Relaxed surfaces of Ti5Fe4In2 (Cmmm)

Miller indices refer to the conventional cell with roughly a = 3.0 Å, b = 37.3 Å, c = 3.0 Å. A slab's termination, or an adsorbate's site, needn't be the most stable one. Unless it was free, the lattice is the bulk crystal's, which may come from another functional.

A (010) slab (4 Fe, 2 In and 5 Ti atoms, net moment 1.1 μB), relaxed in r2SCAN:
11
Lattice="3.0048 0 0 0 3.0397 0 0 0 30.815" pbc="T T F"
In 0 1.52 7.403
Ti 1.502 0 9.492
Fe 0 1.52 10.901
Ti 1.502 0 12.433
Fe 0 1.52 13.915
Ti 1.502 0 15.408
Fe 0 1.52 16.9
Ti 1.502 0 18.382
Fe 0 1.52 19.914
Ti 1.502 0 21.323
In 0 1.52 23.412

A (131) slab (20 Fe, 10 In and 25 Ti atoms, net moment 7.9 μB), relaxed in r2SCAN:
55
Lattice="4.2741 0 0 -1.1056 19.1066 0 0 0 25.8301" pbc="T T F"
In 0.87 12.251 7.124
Ti 3.013 13.972 7.985
Fe 0.95 15.375 8.177
Ti 3.104 16.847 8.29
Fe 0.995 18.306 8.571
Ti -0.01 0.653 8.721
Fe 2.14 2.088 9.013
Ti 0.032 3.569 9.193
In 2.986 11.319 9.259
Fe 2.177 5.004 9.544
Ti 0.054 6.399 9.695
In 2.246 8.581 9.861
Ti 0.849 13.511 9.91
Fe 3.08 15.053 10.157
Ti 0.974 16.494 10.398
Fe 3.134 17.97 10.586
Ti 2.13 0.327 10.852
Fe 0.014 1.801 11.036
Ti 2.177 3.27 11.305
Fe 0.058 4.778 11.527
In 0.902 11.073 11.573
Ti 2.232 6.201 11.764
Ti 3.014 13.205 11.828
In 0.09 8.276 12.078
Fe 0.953 14.653 12.211
Ti 3.121 16.166 12.461
Fe 1.007 17.639 12.689
Ti 0 0 12.915
Fe 2.162 1.468 13.141
Ti 0.048 2.94 13.369
Fe 2.215 4.453 13.619
In 3.078 10.83 13.752
Ti 0.155 5.901 14.002
Ti 0.936 12.905 14.066
In 2.266 8.034 14.257
Fe 3.11 14.329 14.303
Ti 0.992 15.837 14.525
Fe 3.154 17.305 14.794
Ti 1.039 18.779 14.978
Fe 0.034 1.137 15.245
Ti 2.195 2.612 15.432
Fe 0.088 4.054 15.673
Ti 2.32 5.596 15.92
In 0.923 10.525 15.969
Ti 3.114 12.708 16.135
Fe 0.991 14.102 16.286
In 0.183 7.788 16.572
Ti 3.136 15.537 16.637
Fe 1.028 17.019 16.817
Ti 3.178 18.454 17.109
Fe 2.173 0.801 17.259
Ti 0.065 2.26 17.54
Fe 2.219 3.732 17.653
Ti 0.156 5.135 17.845
In 2.298 6.855 18.706

A (111) slab (20 Fe, 10 In and 25 Ti atoms, net moment 7.3 μB), relaxed in r2SCAN:
55
Lattice="4.2741 0 0 1.0562 18.8661 0 0 0 24.1466" pbc="T T F"
In 0.95 10.901 7.329
Ti 3.056 13.079 7.595
Ti 3.148 15.959 7.731
Ti 2.147 0.043 7.836
Fe 0.98 14.497 7.772
Fe 1.043 17.45 7.844
Fe 4.294 1.505 7.964
Ti 2.181 2.992 7.97
In 4.382 8.142 7.959
Fe 4.313 4.441 8.115
Ti 2.189 5.894 8.15
In 3.12 10.82 9.538
Ti 0.94 12.917 9.653
Fe 3.131 14.342 9.771
Ti 1.025 15.859 9.864
Fe 3.186 17.349 9.883
Fe 2.169 1.454 10.004
Ti 1.071 18.836 9.991
Ti 4.326 2.95 10.103
Fe 2.195 4.44 10.127
Ti 4.357 5.957 10.112
In 2.217 8.09 10.22
In 1.014 10.696 11.719
Ti 3.142 12.821 11.903
Fe 1.023 14.226 11.898
Ti 3.177 15.779 11.952
Fe 1.061 17.26 12.013
Fe 4.319 1.364 12.133
Ti 3.218 18.745 12.073
Ti 2.203 2.845 12.194
Fe 4.357 4.398 12.248
Ti 2.237 5.803 12.244
In 4.366 7.928 12.428
In 3.163 10.534 13.926
Ti 1.023 12.667 14.035
Fe 3.185 14.184 14.02
Ti 1.054 15.674 14.044
Fe 3.21 17.17 14.142
Ti 1.091 18.654 14.156
Fe 2.194 1.275 14.264
Ti 4.355 2.765 14.283
Fe 2.249 4.282 14.375
Ti 4.44 5.707 14.494
In 2.26 7.804 14.609
Ti 3.191 12.73 15.997
Fe 1.067 14.183 16.031
In 0.998 10.482 16.188
Ti 3.198 15.632 16.177
Fe 1.086 17.119 16.182
Fe 4.337 1.174 16.303
Ti 3.233 18.581 16.311
Ti 2.232 2.665 16.416
Fe 4.4 4.127 16.374
Ti 2.323 5.545 16.551
In 4.43 7.723 16.817

A (151) slab (24 Fe, 12 In and 30 Ti atoms, net moment 7.2 μB), relaxed in r2SCAN with the first 32 atoms held:
66
Lattice="4.2741 0 0 1.0068 19.5788 0 0 0 29.3764" pbc="T T F"
In 4.2 9.501 11.747
Fe 2.088 2.597 12.01
Ti 3.119 14.48 12.049
Ti 4.225 4.023 12.415
Fe 0.982 15.838 12.434
Fe 2.088 5.49 12.831
Ti 3.119 17.305 12.85
Ti 4.225 6.848 13.216
Fe 0.982 18.731 13.255
In 3.144 11.827 13.518
Ti 2.112 0.583 13.66
In 2.088 8.918 13.803
Fe 4.249 2.014 14.066
Ti 1.007 13.897 14.105
Ti 2.112 3.44 14.471
Fe 3.144 15.255 14.49
Fe 4.249 4.907 14.887
Ti 1.007 16.722 14.906
Ti 2.112 6.265 15.272
Fe 3.144 18.148 15.31
In 1.031 11.244 15.573
Ti 0 0 15.716
In 4.249 8.335 15.859
Fe 2.137 1.43 16.122
Ti 3.169 13.314 16.16
Ti 4.274 2.857 16.526
Fe 1.031 14.672 16.546
Fe 2.137 4.323 16.942
Ti 3.169 16.139 16.962
Ti 4.274 5.682 17.328
Fe 1.031 17.565 17.366
In 3.193 10.661 17.629
In 0.969 14.045 7.13
Ti 3.103 15.821 7.869
Fe 0.97 17.021 8.509
Ti 3.107 18.49 8.804
Fe 4.233 0.324 9.222
In 3.105 13.291 9.303
Ti 2.094 1.736 9.592
Fe 4.222 3.13 10.014
Ti 0.962 15.084 10.014
Ti 2.081 4.577 10.375
Fe 3.108 16.413 10.383
Ti 0.974 17.89 10.846
Fe 4.2 5.963 10.878
Ti 2.04 7.348 11.217
Fe 3.108 19.316 11.207
In 0.962 12.293 11.292
Ti 4.236 1.16 11.657
Ti 3.157 19.002 17.72
In 2.157 7.869 18.085
Fe 4.285 0.846 18.17
Ti 1.079 12.814 18.159
Ti 2.145 2.272 18.53
Fe 3.194 14.199 18.498
Fe 4.285 3.749 18.993
Ti 1.038 15.584 19.001
Ti 2.157 5.078 19.363
Fe 3.171 17.032 19.362
Ti 1.025 18.426 19.784
In 4.288 6.871 20.074
Fe 2.154 0.259 20.155
Ti 4.286 1.672 20.572
Fe 2.149 3.141 20.867
Ti 4.29 4.341 21.507
In 2.151 6.117 22.246

A (171) slab (24 Fe, 12 In and 30 Ti atoms, net moment 7.1 μB), relaxed in r2SCAN:
66
Lattice="4.2741 0 0 -1.155 20.2664 0 0 0 30.5776" pbc="T T F"
In 0.889 16.519 7.124
Ti 3.028 18.203 8.072
Fe 0.902 19.326 8.846
Ti 4.206 0.459 9.312
In 3.017 15.572 9.278
Fe 2.085 1.804 9.892
Ti 0.883 17.27 10.096
Ti -0.039 3.151 10.415
Fe 3.032 18.495 10.654
Fe 2.114 4.481 10.998
In 0.855 14.577 11.272
Ti 0.911 19.907 11.277
Ti -0.003 5.86 11.497
Fe -0.054 1 11.803
Fe 2.143 7.183 12.123
Ti 2.988 16.32 12.199
Ti 2.099 2.365 12.407
Ti 0.038 8.496 12.648
Fe 0.884 17.636 12.62
Fe -0.017 3.751 12.917
In 2.235 10.612 13.138
In 2.967 13.407 13.133
Ti 3.044 19.084 13.204
Ti 2.138 5.12 13.501
Fe 2.082 0.184 13.767
Fe 0.02 6.509 14.02
Ti 0.819 15.424 14.13
Ti -0.037 1.575 14.331
Ti 2.223 7.942 14.581
Fe 3.022 16.88 14.589
Fe 2.12 2.957 14.89
Ti 0.907 18.291 15.124
In 0.08 9.932 15.293
In 0.828 12.701 15.284
Ti 0.001 4.341 15.454
Fe 3.062 19.675 15.687
Fe 2.16 5.753 15.988
Ti 2.959 14.69 15.997
Ti 2.1 0.79 16.247
Ti 0.089 7.209 16.447
Fe 0.888 16.123 16.557
Fe -0.019 2.182 16.811
Ti 3.044 17.513 17.077
Ti 2.138 3.548 17.374
In 2.215 9.226 17.445
In 2.947 12.02 17.44
Fe 0.925 18.882 17.661
Ti 0.87 14.136 17.93
Fe 0.024 4.997 17.957
Ti 4.238 0.001 18.17
Ti 2.194 6.312 18.378
Fe 3.039 15.449 18.454
Fe 2.117 1.366 18.775
Ti 0.911 16.772 19.08
Ti -0.003 2.725 19.3
In 0.053 8.055 19.306
Fe 3.068 18.151 19.58
Fe 2.151 4.137 19.923
Ti 0.947 19.481 20.162
Ti 0.026 5.362 20.481
Fe -0.022 0.561 20.686
Ti 2.131 1.907 21.266
In 2.165 7.06 21.3
Fe 0.007 3.306 21.731
Ti 2.154 4.429 22.506
In 0.019 6.113 23.453

A (150) slab (16 Fe, 8 In and 20 Ti atoms, net moment 7.1 μB), relaxed in r2SCAN with the first 18 atoms held:
44
Lattice="3.0397 0 0 0 20.2785 0 0 0 25.5301" pbc="T T F"
Fe 1.52 6.957 10.679
Ti 0 15.906 11.013
Fe 1.52 0.288 11.255
Ti 0 4.984 11.51
In 1.52 13.351 11.612
In 1.52 10.267 12
Ti 0 18.633 12.101
Fe 1.52 3.051 12.357
Ti 0 7.712 12.598
Fe 1.52 16.661 12.932
Ti 0 1.113 13.201
Fe 1.52 5.844 13.47
Ti 0 14.792 13.804
Fe 1.52 19.454 14.046
Ti 0 3.871 14.301
In 1.52 12.238 14.403
In 1.52 9.154 14.791
Ti 0 17.52 14.892
Fe 1.52 18.866 7.497
Ti 0 3.204 7.742
Fe 1.52 8.127 8.038
Ti 0 16.97 8.175
Fe 1.52 1.386 8.493
In 1.52 14.382 8.684
Ti 0 6.1 8.774
In 1.52 11.37 8.99
Ti 0 19.724 9.348
Fe 1.52 4.133 9.522
Ti 0 8.892 9.796
Fe 1.52 17.742 10.152
Ti 0 2.223 10.476
Fe 1.52 1.959 15.177
Ti 0 6.655 15.396
Fe 1.52 15.643 15.808
Ti 0 -0.002 15.957
Fe 1.52 4.668 16.244
Ti 0 13.771 16.482
Fe 1.52 18.372 16.89
Ti 0 2.739 17.081
In 1.52 11.243 17.365
Ti 0 16.53 17.641
In 1.52 8.286 17.732
Fe 1.52 0.604 17.846
Ti 0 5.687 17.871

A (170) slab (16 Fe, 8 In and 20 Ti atoms, net moment 7.4 μB), relaxed in r2SCAN:
44
Lattice="3.0397 0 0 0 21.5728 0 0 0 24.9225" pbc="T T F"
Ti 0 12.665 7.474
Fe 1.52 4.089 7.805
Fe 1.52 10.795 8.025
Ti 0 2.107 8.238
In 1.52 17.991 8.309
In 1.52 21.058 8.388
Ti 0 8.742 8.475
Ti 0 15.33 8.889
Fe 1.52 6.692 9.068
Fe 1.52 13.364 9.347
Ti 0 4.684 9.747
Ti 0 11.331 10.042
Fe 1.52 2.624 10.299
Fe 1.52 9.289 10.513
Ti 0 0.681 10.923
Ti 0 7.307 11.147
In 1.52 16.643 11.114
In 1.52 19.676 11.126
Ti 0 14.004 11.355
Fe 1.52 5.284 11.762
Fe 1.52 11.987 12.02
Ti 0 3.27 12.335
Ti 0 9.913 12.587
Fe 1.52 1.197 12.903
Fe 1.52 7.899 13.16
Ti 0 20.752 13.567
Ti 0 5.876 13.776
In 1.52 15.081 13.797
In 1.52 18.113 13.809
Ti 0 12.502 13.999
Fe 1.52 3.894 14.409
Fe 1.52 10.559 14.624
Ti 0 1.852 14.88
Ti 0 8.499 15.175
Fe 1.52 21.392 15.576
Fe 1.52 6.492 15.854
Ti 0 19.426 16.033
Ti 0 4.441 16.448
In 1.52 13.699 16.535
In 1.52 16.765 16.613
Ti 0 11.076 16.685
Fe 1.52 2.388 16.897
Fe 1.52 9.094 17.118
Ti 0 0.518 17.449

A (041) slab (16 Fe, 8 In and 20 Ti atoms, net moment 5.6 μB), relaxed in r2SCAN:
44
Lattice="3.0048 0 0 -1.5024 19.7926 0 0 0 25.5355" pbc="T T F"
In 1.502 4.176 6.873
Ti 1.502 11.002 7.509
Ti 0 0.074 7.7
Fe 0 14.782 7.678
Ti 1.502 16.916 8.511
Fe 1.502 1.806 8.579
Fe 0 12.316 8.698
In 0 8.963 9.222
Ti 0 3.647 9.339
Fe 0 18.839 9.398
Ti 1.502 14.153 9.582
In 1.502 6.22 9.878
Ti 1.502 11.317 10.423
Fe 0 16.067 10.393
Ti 0 0.901 10.474
Fe 1.502 2.855 11.288
Ti 1.502 17.907 11.354
Fe 0 13.166 11.481
Ti 0 4.705 12.181
Ti 1.502 15.089 12.325
Fe 0 19.785 12.298
In 0 9.782 12.491
In 1.502 7.21 13.045
Ti 0 1.902 13.21
Fe 0 17 13.237
Ti 1.502 12.287 13.355
Fe 1.502 3.826 14.054
Fe 0 14.136 14.248
Ti 1.502 18.877 14.182
Fe 1.502 0.924 15.143
Ti 0 5.675 15.112
Ti 1.502 16.09 15.062
In 0 10.771 15.658
Ti 0 2.839 15.954
Fe 0 17.946 16.137
Ti 1.502 13.345 16.196
In 1.502 8.028 16.314
Fe 1.502 4.676 16.837
Ti 0 0.076 17.024
Fe 0 15.185 16.956
Ti 1.502 16.917 17.836
Fe 1.502 2.21 17.857
Ti 0 5.99 18.026
In 0 12.815 18.662

A (0 10 1) slab (20 Fe, 10 In and 25 Ti atoms, net moment 6.6 μB), relaxed in r2SCAN with the first 20 atoms held:
55
Lattice="3.0048 0 0 -1.5024 24.2029 0 0 0 26.279" pbc="T T F"
Fe 0 10.207 11.106
Ti 1.502 12.348 11.331
Fe 0 14.456 11.583
Ti 1.502 16.568 11.832
Fe 0 18.679 12.081
Ti 1.502 20.787 12.333
Fe 0 22.928 12.559
In 1.502 3.408 12.686
Ti 0 0.779 12.855
Ti 1.502 10.062 13.175
In 0 7.434 13.344
Fe 0 12.116 13.471
Ti 1.502 14.257 13.697
Fe 0 16.365 13.949
Ti 1.502 18.476 14.198
Fe 0 20.588 14.447
Ti 1.502 22.696 14.699
Fe 1.502 0.634 14.924
In 1.502 5.316 15.052
Ti 0 2.688 15.22
Fe 0 14.724 7.533
Ti 1.502 16.986 7.649
Ti 1.502 20.946 7.908
Fe 0 19.026 7.966
In 0 23.444 7.976
In 0 3.676 8.448
Ti 1.502 6.348 8.407
Fe 0 8.182 8.989
Ti 1.502 10.386 8.976
Fe 0 12.522 9.153
Ti 1.502 14.662 9.525
Fe 0 16.77 9.702
Ti 1.502 18.89 10.025
Fe 0 21.045 10.114
In 1.502 1.483 10.16
Ti 1.502 23.076 10.5
In 0 5.537 10.898
Ti 1.502 8.128 10.871
Ti 1.502 11.97 15.533
In 0 9.364 15.865
Fe 0 13.991 15.919
Ti 1.502 16.16 16.008
Fe 0 18.252 16.311
Ti 1.502 20.34 16.47
Fe 0 22.478 16.813
Ti 0 0.404 17.036
Fe 1.502 2.612 17.122
In 1.502 7.162 17.54
Ti 0 4.518 17.563
In 0 11.602 18.051
Ti 1.502 14.1 18.131
Fe 0 16.003 18.063
Ti 1.502 18.042 18.408
Fe 0 20.151 18.545
Ti 1.502 22.084 18.769

A (061) slab (16 Fe, 8 In and 20 Ti atoms, net moment 6.3 μB), relaxed in r2SCAN with the first 17 atoms held:
44
Lattice="3.0048 0 0 -1.5024 20.9271 0 0 0 25.5164" pbc="T T F"
Ti 1.502 19.603 10.679
Ti 0 5.316 10.841
In 1.502 7.915 11.271
Fe 0 14.895 11.269
Fe 1.502 0.676 11.399
Ti 1.502 16.93 11.973
Ti 0 2.673 12.121
Fe 0 18.927 12.695
Fe 1.502 4.707 12.824
In 0 11.688 12.822
Ti 1.502 14.287 13.252
Ti 0 0 13.415
Ti 0 6.64 13.577
In 1.502 9.239 14.007
Fe 0 16.22 14.005
Fe 1.502 2.001 14.135
Ti 1.502 18.254 14.709
In 0 9.117 7.221
Fe 1.502 1.981 7.507
Ti 1.502 11.731 7.772
Ti 0 3.939 8.049
Ti 1.502 18.371 8.05
In 1.502 6.543 8.366
Fe 0 13.416 8.729
Fe 0 20.273 8.658
Ti 1.502 15.567 9.248
Ti 0 1.354 9.45
Fe 0 17.597 9.908
In 0 10.387 10.001
Fe 1.502 3.393 10.105
Ti 1.502 12.929 10.561
Ti 0 3.963 14.786
Fe 0 20.22 15.455
Fe 1.502 5.933 15.605
In 0 13.04 15.735
Ti 0 1.294 16.096
Ti 1.502 15.652 16.064
Ti 0 7.851 16.227
Fe 0 17.565 16.657
In 1.502 10.441 16.834
Fe 1.502 3.268 16.867
Ti 1.502 19.529 17.418
Ti 0 5.166 17.485
Fe 1.502 0.774 18.035

A (061) slab (16 Fe, 8 In and 20 Ti atoms, net moment 5.9 μB), relaxed in r2SCAN with the first 18 atoms held:
44
Lattice="3.0048 0 0 -1.5024 20.9271 0 0 0 25.4956" pbc="T T F"
Fe 1.502 6.032 10.79
In 0 13.013 10.787
Ti 1.502 15.611 11.218
Ti 0 1.325 11.38
Ti 0 7.965 11.542
In 1.502 10.564 11.973
Fe 0 17.545 11.97
Fe 1.502 3.325 12.1
Ti 1.502 19.579 12.674
Ti 0 5.322 12.822
Fe 1.502 0.649 13.396
Fe 1.502 7.356 13.525
In 0 14.337 13.523
Ti 1.502 16.936 13.953
Ti 0 2.649 14.116
Ti 0 9.29 14.278
In 1.502 11.888 14.709
Fe 0 18.869 14.706
Ti 0 2.817 7.553
In 0 11.773 7.97
Fe 0 18.738 8.064
Fe 1.502 4.658 8.226
Ti 1.502 14.367 8.533
Ti 0 6.575 8.738
Ti 1.502 20.909 8.693
In 1.502 9.188 9.058
Fe 0 16.196 9.275
Fe 1.502 1.997 9.351
Ti 1.502 18.249 9.998
Ti 0 4 10.195
Fe 0 20.278 10.647
Fe 1.502 4.623 14.848
Ti 1.502 20.901 15.301
Ti 0 6.651 15.497
Fe 1.502 1.976 16.145
Fe 1.502 8.705 16.22
In 0 15.713 16.437
Ti 0 3.992 16.803
Ti 1.502 18.326 16.758
Ti 0 10.534 16.962
Fe 0 20.242 17.27
Fe 1.502 6.163 17.432
In 1.502 13.127 17.526
Ti 0 1.157 17.942
